Relaxed surfaces of La2Pd4Al3 (Cmce)

Miller indices refer to the conventional cell with roughly a = 5.8 Å, b = 16.0 Å, c = 7.6 Å. A slab's termination, or an adsorbate's site, needn't be the most stable one. Unless it was free, the lattice is the bulk crystal's, which may come from another functional.

A (131) slab with Al2La4Pd2 beyond the crystal's formula (Al20La16Pd26), relaxed in r2SCAN:
62
Lattice="9.4615 0 0 -4.1822 10.5563 0 0 0 27.8821" pbc="T T F"
La 2.404 1.488 8.132
La 7.407 0.906 8.36
Pd 3.406 8.435 8.382
Al 5.785 9.113 8.868
La -1.165 6.265 8.987
Al 1.03 9.019 8.995
Al 4.936 2.732 9.424
Pd -1.32 9.671 9.485
La 4.424 5.856 9.563
Al -0.056 3.101 9.752
Pd 1.59 6.702 9.899
Pd 2.424 3.58 10.342
Pd 7.009 3.902 10.292
Pd 0.51 0.673 10.443
Pd 5.402 0.499 10.685
Al 2.973 1.103 11.191
Pd -3.05 8.196 11.207
La 3.555 8.978 11.305
Al 7.651 1.667 11.458
Pd -0.044 5.107 11.467
Al 6.976 5.854 12.049
La -0.213 8.405 11.964
Al 2.323 5.952 12.26
La 4.756 3.38 12.552
Al -3.096 10.255 12.789
Pd 4.689 6.745 12.918
La 1.041 2.91 13.097
Pd 7.639 3.634 13.207
Al 5.879 0.155 13.271
Pd 3.411 0.722 13.695
Pd 8.332 0.729 13.794
Pd 2.226 8.186 14.088
Pd -2.314 8.193 14.187
Al 4.68 8.76 14.611
Pd 2.919 5.281 14.675
La 0.056 6.005 14.785
Pd 5.869 2.17 14.964
Al 0.011 9.216 15.093
La 5.803 5.535 15.33
Al 8.236 2.963 15.622
Al 3.582 3.061 15.833
La 1.31 0.51 15.919
Pd 1.141 3.808 16.415
Al 2.908 7.248 16.424
La 2.821 10.493 16.577
Pd 4.147 0.719 16.675
Al -1.876 7.812 16.691
Pd 5.157 8.416 17.197
Pd 0.587 8.242 17.44
Pd -1.327 5.335 17.54
Pd 3.55 5.013 17.59
Pd -0.493 2.213 17.983
Al 1.153 5.814 18.13
La 6.135 3.059 18.319
Pd -1.766 9.8 18.397
Al 5.623 6.183 18.458
La 2.263 2.65 18.895
Al -4.115 10.452 18.887
Al 0.592 10.358 19.014
Pd 7.153 0.48 19.5
La 3.151 8.009 19.522
La -1.307 7.427 19.75

A (131) slab with Al2La4Pd4 beyond the crystal's formula (Al20La16Pd28), relaxed in r2SCAN:
64
Lattice="9.4615 0 0 -4.1822 10.5563 0 0 0 28.1263" pbc="T T F"
Pd -3.105 8.265 8.146
La 3.848 9.244 8.107
La -0.278 8.487 8.438
Pd -0.091 5.401 8.524
Al 2.255 6.16 8.987
La 4.75 3.292 9.112
Al 6.973 5.998 9.083
Al -2.87 10.285 9.521
Pd 4.59 6.703 9.568
La 0.91 2.898 9.712
Al 5.822 0.162 9.926
Pd 7.513 3.708 10.013
Pd 8.335 0.645 10.426
Pd 3.409 0.885 10.412
Pd 2.237 8.272 10.587
Pd -2.294 8.069 10.936
Al 4.697 8.7 11.215
Pd 2.901 5.225 11.318
La 0.035 6.001 11.426
Pd 5.869 2.136 11.595
Al -0.062 9.243 11.6
La 5.72 5.445 12.076
Al 3.448 2.873 12.168
Al 8.251 2.972 12.38
La 1.23 0.388 12.667
Al 2.865 7.282 12.911
Pd 1.167 3.77 13.022
La 2.81 10.488 13.222
Pd 4.116 0.659 13.337
Al -1.794 7.726 13.447
Pd 5.179 8.295 13.768
Pd 0.657 8.335 13.929
Pd -1.319 5.193 14.197
Pd 3.62 5.233 14.358
Al 1.131 5.802 14.679
Pd -0.596 2.313 14.789
La 5.989 3.04 14.905
Pd -1.829 9.758 15.104
Al 5.934 6.246 15.216
La 2.289 2.584 15.46
Al 4.73 -0.001 15.747
Al 0.072 0.099 15.958
La 3.079 8.083 16.05
Pd 7.112 0.835 16.531
Al -0.601 4.285 16.526
La -0.698 7.527 16.7
Pd 5.897 8.303 16.809
Al 4.102 4.828 16.911
Pd 1.632 5.459 17.19
Pd 6.562 5.256 17.539
Pd 0.111 2.087 17.715
Pd 4.646 2.327 17.701
Pd 1.286 9.819 18.113
Al 7.16 2.81 18.2
La 2.61 0.073 18.414
Al 2.208 3.243 18.606
Pd 4.209 6.825 18.558
Al 1.825 7.53 19.043
La 4.049 10.236 19.015
Al -2.917 7.368 19.14
Pd -0.571 8.127 19.603
La -0.384 5.041 19.688
La 4.951 4.284 20.019
Pd 2.442 5.263 19.98

A (131) slab with Al2La4 beyond the crystal's formula (Al20La16Pd24), relaxed in r2SCAN:
60
Lattice="9.4615 0 0 -4.1822 10.5563 0 0 0 27.8821" pbc="T T F"
La 2.329 1.465 8.129
La 7.366 0.966 8.388
Al -3.588 9.095 8.873
La -1.297 6.3 8.995
Al 1.118 8.958 9.038
Al 4.87 2.796 9.388
La 4.29 5.932 9.517
Pd -1.236 9.695 9.517
Al -0.082 3.123 9.748
Pd 1.553 6.661 9.953
Pd 2.411 3.595 10.33
Pd 6.966 3.895 10.292
Pd 0.497 0.659 10.448
Pd 5.431 0.516 10.628
Al 2.992 1.105 11.181
Pd -3.037 8.191 11.202
La 3.582 8.978 11.3
Al 7.659 1.664 11.468
Pd -0.077 5.085 11.484
La -0.195 8.392 11.966
Al 6.955 5.855 12.055
Al 2.322 5.974 12.29
La 4.76 3.376 12.537
Al -3.079 10.244 12.787
Pd 4.691 6.766 12.931
La 1.05 2.912 13.088
Pd 7.621 3.628 13.209
Al 5.876 0.157 13.254
Pd 3.398 0.723 13.695
Pd 8.334 0.699 13.786
Pd 2.224 8.215 14.096
Pd -2.301 8.192 14.187
Al 4.682 8.758 14.628
Pd 2.937 5.287 14.673
La 0.047 6.003 14.794
Pd 5.867 2.149 14.951
Al -0.006 9.227 15.095
La 5.799 5.539 15.346
Al 8.237 2.941 15.592
Al 3.604 3.06 15.828
La 1.292 0.523 15.916
Pd 1.174 3.83 16.399
Al 2.899 7.251 16.414
La 2.794 10.493 16.582
Pd 4.134 0.724 16.68
Al -1.894 7.809 16.701
Pd 5.128 8.399 17.254
Pd 0.6 8.256 17.435
Pd 3.593 5.02 17.59
Pd -1.314 5.32 17.552
Pd -0.456 2.254 17.929
Al 1.179 5.791 18.134
La 6.269 2.983 18.365
Pd -1.849 9.776 18.366
Al 5.689 6.119 18.495
Al 5.258 10.513 18.844
La 2.394 2.615 18.887
Al 0.502 10.377 19.009
La 3.193 7.949 19.494
La -1.232 7.45 19.753

A (131) slab with Al4La4Pd2 beyond the crystal's formula (Al22La16Pd26), relaxed in r2SCAN:
64
Lattice="9.4615 0 0 -4.1822 10.5563 0 0 0 27.8821" pbc="T T F"
La 2.426 1.497 8.051
Al 1.534 4.62 8.257
La 7.362 0.868 8.374
Pd 3.407 8.449 8.364
La -1.262 6.271 8.898
Al 5.777 9.15 8.866
Al 1.018 8.979 8.991
Al 4.918 2.709 9.477
Pd -1.313 9.681 9.468
La 4.47 5.876 9.569
Al -0.096 3.066 9.742
Pd 1.584 6.627 9.78
Pd 6.98 3.875 10.327
Pd 0.501 0.668 10.441
Pd 2.474 3.6 10.406
Pd 5.39 0.467 10.731
Al 2.965 1.101 11.188
Pd -3.042 8.205 11.203
La 3.554 8.963 11.32
Pd -0.058 5.103 11.423
Al 7.651 1.655 11.458
Al 6.986 5.841 12.027
La -0.21 8.388 11.951
Al 2.34 5.872 12.167
La 4.764 3.364 12.607
Al -3.093 10.263 12.78
Pd 4.68 6.755 12.896
La 1.016 2.912 13.108
Pd 7.648 3.61 13.233
Al 5.869 0.145 13.294
Pd 3.398 0.702 13.704
Pd 8.331 0.698 13.788
Pd 2.228 8.217 14.094
Pd -2.301 8.213 14.178
Pd 2.91 5.305 14.649
Al 4.69 8.77 14.588
La 0.081 6.003 14.774
Pd 5.879 2.16 14.986
Al 0.008 9.208 15.102
La 5.795 5.551 15.276
Al 8.219 3.043 15.715
La 1.307 0.527 15.931
Al 3.573 3.074 15.855
Al 2.908 7.26 16.424
Pd 1.155 3.812 16.46
La 2.822 10.508 16.562
Pd 4.139 0.71 16.679
Al -1.868 7.814 16.695
Pd 5.168 8.447 17.151
Pd 0.596 8.247 17.441
Pd -1.377 5.315 17.476
Pd 3.579 5.04 17.555
Pd -0.487 2.288 18.102
Al 1.193 5.849 18.14
La 6.089 3.039 18.313
Al 5.641 6.206 18.405
Pd -1.772 9.79 18.414
Al -4.103 10.492 18.891
La 2.359 2.644 18.985
Al 0.6 10.322 19.016
Pd 7.151 0.466 19.519
La 3.197 8.047 19.508
Al -0.437 4.295 19.625
La -1.329 7.418 19.831

A (131) slab with Al2La6Pd2 beyond the crystal's formula (Al20La18Pd26), relaxed in r2SCAN:
64
Lattice="9.4615 0 0 -4.1822 10.5563 0 0 0 27.8821" pbc="T T F"
La 2.214 4.813 7.803
La 2.393 1.308 8.032
La 7.333 0.947 8.353
Pd 3.434 8.326 8.382
Al 1.044 8.897 8.92
Al 5.764 9.144 8.868
La -1.358 6.284 9.003
Al 4.825 2.892 9.277
Pd -1.283 9.625 9.446
Al -0.006 3.081 9.671
Pd 1.573 6.559 9.819
La 4.728 6.038 9.867
Pd 7.008 3.849 10.324
Pd 2.441 3.663 10.391
Pd 0.494 0.629 10.483
Pd 5.407 0.552 10.592
Al 2.966 1.082 11.168
Pd -3.007 8.229 11.243
La 3.537 8.984 11.309
Al 7.695 1.658 11.45
Pd -0.06 5.078 11.467
La -0.193 8.408 11.943
Al 2.339 5.894 12.196
Al 7.077 5.891 12.206
La 4.786 3.378 12.488
Al -3.083 10.254 12.841
Pd 4.697 6.751 12.959
La 0.999 2.893 13.092
Al 5.849 0.171 13.225
Pd 7.637 3.601 13.242
Pd 3.409 0.788 13.711
Pd 8.311 0.669 13.8
Pd 2.248 8.246 14.082
Pd -2.312 8.127 14.171
Pd 2.922 5.314 14.64
Al 4.71 8.744 14.657
La 0.098 6.022 14.79
Pd 5.862 2.164 14.923
Al -0.002 9.217 15.041
La 5.773 5.536 15.395
Al 3.482 3.024 15.676
Al 8.22 3.021 15.686
La 1.29 0.506 15.939
Pd 1.157 3.837 16.415
Al 2.864 7.256 16.432
Pd 4.104 0.686 16.639
La 2.84 10.488 16.574
Al -1.869 7.833 16.714
Pd 5.152 8.363 17.291
Pd 0.603 8.286 17.399
Pd -1.343 5.252 17.491
Pd 3.55 5.066 17.559
La 5.831 2.877 18.015
Pd -0.476 2.356 18.063
Al 1.103 5.834 18.211
Pd -1.802 9.847 18.436
Al 5.734 6.023 18.605
La 2.455 2.63 18.879
Al 0.053 0.018 18.962
Al 0.613 10.327 19.014
Pd 7.124 0.589 19.5
La 3.226 7.968 19.529
La -1.296 7.607 19.85
La -1.117 4.102 20.079

A (131) slab with AlLa2 beyond the crystal's formula (Al22La16Pd28), relaxed in r2SCAN:
66
Lattice="9.4615 0 0 -4.1822 10.5563 0 0 0 28.1263" pbc="T T F"
La 3.852 9.17 7.984
Pd -3.087 8.255 8.191
Al 7.396 1.737 8.394
La -0.306 8.454 8.445
Pd -0.104 5.411 8.51
La 4.603 3.295 9.02
Al 6.943 5.96 9.047
Al 2.233 6.162 8.984
Al -2.892 10.287 9.544
Pd 4.581 6.693 9.564
La 0.933 2.918 9.726
Al 5.798 0.126 9.892
Pd 7.496 3.685 9.938
Pd 3.385 0.858 10.445
Pd 8.39 0.66 10.469
Pd 2.233 8.257 10.564
Pd -2.302 8.069 10.985
Al 4.69 8.703 11.207
Pd 2.894 5.234 11.322
La 0.02 5.998 11.446
Pd 5.848 2.134 11.537
Al -0.049 9.241 11.595
La 5.717 5.438 12.071
Al 3.445 2.859 12.15
Al 8.264 2.886 12.298
La 1.239 0.37 12.717
Al 2.862 7.294 12.895
Pd 1.146 3.779 13.007
La 2.789 10.493 13.214
Pd 4.134 0.646 13.355
Al -1.806 7.721 13.476
Pd 5.164 8.273 13.777
Pd 0.653 8.312 13.926
Pd -1.316 5.216 14.201
Pd 3.635 5.255 14.349
Al 1.144 5.807 14.65
Pd -0.614 2.326 14.771
La 6.01 3.035 14.912
Pd -1.809 9.749 15.119
Al 5.937 6.234 15.232
La 2.28 2.602 15.409
Al 4.717 0.086 15.829
Al 0.075 0.112 15.976
La 3.082 8.09 16.055
Al -0.613 4.287 16.532
Pd 7.133 0.837 16.589
La -0.683 7.53 16.68
Pd 5.905 8.294 16.804
Al 4.109 4.825 16.92
Pd 1.64 5.459 17.141
Pd 6.566 5.271 17.563
Pd 0.135 2.114 17.682
Pd 4.591 2.312 17.657
Al 7.183 2.845 18.234
Pd 1.303 9.843 18.188
La 2.586 0.054 18.4
Al 2.229 3.241 18.582
Pd 4.217 6.835 18.563
Al -2.895 7.366 19.142
Al 1.856 7.568 19.079
La 4.196 10.233 19.107
Pd -0.559 8.117 19.617
Al 5.586 1.234 19.732
La -0.357 5.074 19.682
Pd 2.424 5.273 19.935
La 4.946 4.358 20.142

A (131) slab with Al2La2Pd2 beyond the crystal's formula (Al20La14Pd26), relaxed in r2SCAN:
60
Lattice="9.4615 0 0 -4.1822 10.5563 0 0 0 27.4856" pbc="T T F"
Pd 3.412 8.45 8.221
La 7.375 0.902 8.251
Al 5.819 9.049 8.729
La -1.156 6.237 8.793
Al 1.006 9.022 8.806
Al 4.653 2.665 9.308
La 4.47 5.843 9.334
Pd -1.32 9.744 9.277
Pd 1.572 6.719 9.706
Al 0.01 2.997 9.75
Pd 6.931 3.739 9.976
Pd 0.392 0.562 10.289
Pd 2.427 3.726 10.254
Pd 5.315 0.53 10.518
Al 2.802 1.194 10.785
Pd -3.081 8.162 11.062
La 3.514 8.933 11.127
Al 7.596 1.618 11.335
Pd -0.069 5.074 11.257
Al 6.918 5.74 11.727
La -0.294 8.455 11.7
Al 2.322 5.844 12
La 4.717 3.315 12.406
Al -3.113 10.242 12.602
Pd 4.657 6.703 12.701
La 1.062 2.872 13.033
Pd 7.652 3.615 13.012
Al 5.877 0.139 13.105
Pd 3.381 0.654 13.366
Pd 8.331 0.74 13.636
Pd 2.228 8.175 13.85
Pd -2.284 8.261 14.12
Al 4.682 8.776 14.38
Pd 2.906 5.3 14.474
La 0.035 6.043 14.452
Pd 5.901 2.212 14.785
Al 0.028 9.229 14.884
La 5.842 5.6 15.079
Al 8.236 3.071 15.485
La 1.391 0.46 15.785
Al 3.641 3.175 15.758
Pd 1.166 3.841 16.229
Al 2.963 7.297 16.15
Pd 4.179 0.753 16.423
La 2.862 10.539 16.358
Al -1.705 7.721 16.701
Pd 5.244 8.385 16.968
Pd -1.33 5.188 17.232
Pd 0.705 8.353 17.197
Pd 3.627 5.176 17.51
Al 1.087 5.918 17.736
Pd -0.475 2.196 17.78
La 6.089 3.072 18.152
Al 5.906 6.25 18.178
Pd -1.765 9.728 18.209
La 2.253 2.678 18.693
Al -4.091 10.449 18.679
Al 0.557 10.422 18.757
La 3.183 8.013 19.234
Pd 7.146 0.465 19.265

A (131) slab with La4Pd6 beyond the crystal's formula (Al18La16Pd30), relaxed in r2SCAN:
64
Lattice="9.4615 0 0 -4.1822 10.5563 0 0 0 27.7297" pbc="T T F"
La -1.777 8.065 7.591
La 3.031 10.37 8.001
Pd 4.498 0.696 8.18
Pd 5.304 8.806 8.834
Pd 0.714 8.5 8.863
Al 0.937 5.853 9.04
Pd -1.53 5.407 9.051
La 6.002 3.181 9.265
Pd 3.393 5.243 9.259
Pd -0.757 2.37 9.487
La 2.161 2.572 9.642
Al 5.69 6.399 9.617
Pd -1.767 10.023 9.748
Al 0.053 0.134 10.54
Al 4.768 0.117 10.532
La 2.932 7.839 10.696
Pd 7.089 0.816 11.097
Al -0.556 4.309 11.053
La -0.791 7.556 11.335
Al 4.156 4.677 11.531
Pd 5.846 8.307 11.533
Pd 1.629 5.345 11.875
Pd 6.594 5.336 11.971
Pd 4.666 2.238 12.162
Pd 0.142 2.19 12.355
Al 7.084 2.834 12.719
Pd 1.168 9.915 12.918
La 2.48 0.073 12.974
Al 2.392 3.237 13.14
Pd 4.112 6.752 13.158
La 4.002 10.143 13.55
Al -2.971 7.585 13.865
Al 1.76 7.585 13.865
La -0.483 5.027 14.18
Al 5.31 1.376 14.59
Pd -0.593 8.417 14.572
La 5.222 4.54 14.756
Pd 2.352 5.254 14.812
Al 0.618 1.779 15.011
Pd 7.559 2.423 15.374
Pd 3.036 2.375 15.567
Pd -3.075 9.833 15.759
Pd 1.891 9.824 15.855
Pd -2.326 6.862 16.197
Al -0.636 10.492 16.198
La 4.31 7.613 16.395
Pd 0.613 3.797 16.632
Al 8.257 0.304 16.677
La 0.587 7.331 17.033
Al 2.934 4.496 17.198
Al 7.649 4.479 17.19
Pd 5.287 5.146 17.982
La 5.541 2.041 18.087
Al -2.171 8.77 18.112
Pd 8.459 2.243 18.242
La 1.699 1.432 18.464
Pd 0.126 9.927 18.471
Al 2.582 9.317 18.689
Pd 5.05 9.763 18.679
Pd -1.784 6.364 18.895
Pd 2.806 6.669 18.867
Pd 3.203 3.917 19.55
La 0.489 4.8 19.728
La 5.297 7.104 20.139

A (131) slab with La8Pd2 beyond the crystal's formula (Al18La20Pd26), relaxed in r2SCAN:
64
Lattice="9.4615 0 0 -4.1822 10.5563 0 0 0 27.8821" pbc="T T F"
La 2.222 4.923 7.72
La 2.186 1.445 8.049
La 7.571 1.286 8.32
Pd 3.546 7.974 8.306
La 1.04 9.166 8.262
Al 5.673 9.188 8.836
La -1.463 6.234 9.002
Al 4.828 2.788 9.236
Pd -1.432 9.676 9.488
Al 0.063 3.185 9.76
Pd 1.505 6.573 9.783
La 4.753 5.952 9.956
Pd 7.002 3.806 10.33
Pd 2.52 3.683 10.362
Pd 5.444 0.583 10.609
Pd 0.44 0.652 10.564
Al 2.976 1.091 11.164
Pd -3.041 8.222 11.241
La 3.529 8.978 11.295
Al 7.684 1.654 11.491
Pd -0.086 5.118 11.477
La -0.18 8.432 11.878
Al 2.305 5.912 12.193
Al 7.088 5.938 12.28
La 4.768 3.406 12.497
Al -3.054 10.244 12.866
Pd 4.666 6.759 12.976
La 1.015 2.888 13.081
Al 5.846 0.155 13.244
Pd 7.65 3.625 13.251
Pd 3.408 0.82 13.745
Pd 8.32 0.678 13.816
Pd -2.31 8.095 14.137
Pd 2.238 8.237 14.066
Pd 2.909 5.29 14.631
Al 4.713 8.76 14.638
La 0.082 6.027 14.802
Pd 5.893 2.156 14.906
Al -0.031 9.227 15.016
La 5.79 5.509 15.385
Al 3.471 2.977 15.603
Al 8.254 3.003 15.69
La 1.277 0.483 16.004
Pd 1.183 3.797 16.405
Al 2.875 7.261 16.391
Pd 4.138 0.693 16.641
La 2.847 10.493 16.587
Al -1.879 7.824 16.718
Pd 0.657 8.263 17.319
Pd 5.114 8.332 17.273
Pd -1.423 5.232 17.52
Pd 3.556 5.109 17.553
La 5.806 2.963 17.926
Pd -0.408 2.342 18.099
Al 1.034 5.73 18.122
Pd -1.654 9.795 18.394
Al 5.73 6.127 18.646
La 2.56 2.681 18.88
Al 0.703 10.284 19.047
Pd 7.012 0.941 19.576
La 2.988 7.628 19.562
La 5.337 10.305 19.62
La -1.089 7.47 19.834
La -1.125 3.992 20.162

A (131) slab with La4Pd6 beyond the crystal's formula (Al18La16Pd30), relaxed in r2SCAN:
64
Lattice="9.4615 0 0 -4.1822 10.5563 0 0 0 27.8821" pbc="T T F"
La 2.374 1.662 8.085
Pd 1.268 4.311 8.07
La 7.085 0.55 8.397
Pd 3.559 8.193 8.406
La -0.798 6.339 8.817
Al 5.777 9.174 8.869
Pd 1.066 8.923 9.104
Al 5.022 2.678 9.5
La 4.663 5.82 9.541
Pd -1.394 9.836 9.479
Al -0.118 3.118 9.694
Pd 1.879 6.412 9.832
Pd 7.052 3.978 10.317
Pd 0.394 0.715 10.445
Pd 2.541 3.599 10.423
Pd 5.324 0.549 10.914
Al 2.866 1.141 11.189
Pd -3.025 8.244 11.178
La 3.492 8.948 11.296
Al 7.592 1.693 11.436
Pd -0.019 5.157 11.465
La -0.181 8.454 11.875
Al 7.051 5.901 12.059
Al 2.354 5.927 12.278
La 4.754 3.342 12.602
Pd 4.717 6.762 12.843
Al -3.109 10.272 12.782
La 1.021 2.939 13.099
Pd 7.626 3.641 13.212
Al 5.898 0.125 13.386
Pd 3.386 0.68 13.698
Pd 8.339 0.78 13.795
Pd 2.22 8.135 14.088
Pd -2.288 8.235 14.184
Al 4.661 8.79 14.496
Pd 2.933 5.274 14.67
La 0.076 5.976 14.784
Pd 5.841 2.153 15.039
Al 0.024 9.199 15.1
La 5.804 5.573 15.281
Al 8.205 2.988 15.604
Al 3.508 3.014 15.823
La 1.279 0.461 16.007
Pd 1.117 3.758 16.417
Al 2.967 7.222 16.446
La 2.884 10.523 16.586
Pd 4.123 0.671 16.704
Al -1.769 7.773 16.693
Pd 5.234 8.366 16.968
Pd 0.703 8.2 17.437
Pd -1.444 5.316 17.459
Pd 3.507 4.937 17.565
Pd -0.782 2.503 18.05
Al 1.215 5.797 18.189
La 5.896 3.095 18.341
Al 5.537 6.237 18.382
Pd -1.691 9.635 18.403
Pd -4.151 10.548 18.778
Al 0.6 10.297 19.013
La 1.895 2.576 19.065
Pd 7 0.722 19.477
La 3.474 8.365 19.485
Pd -0.171 4.604 19.812
La -1.277 7.253 19.798
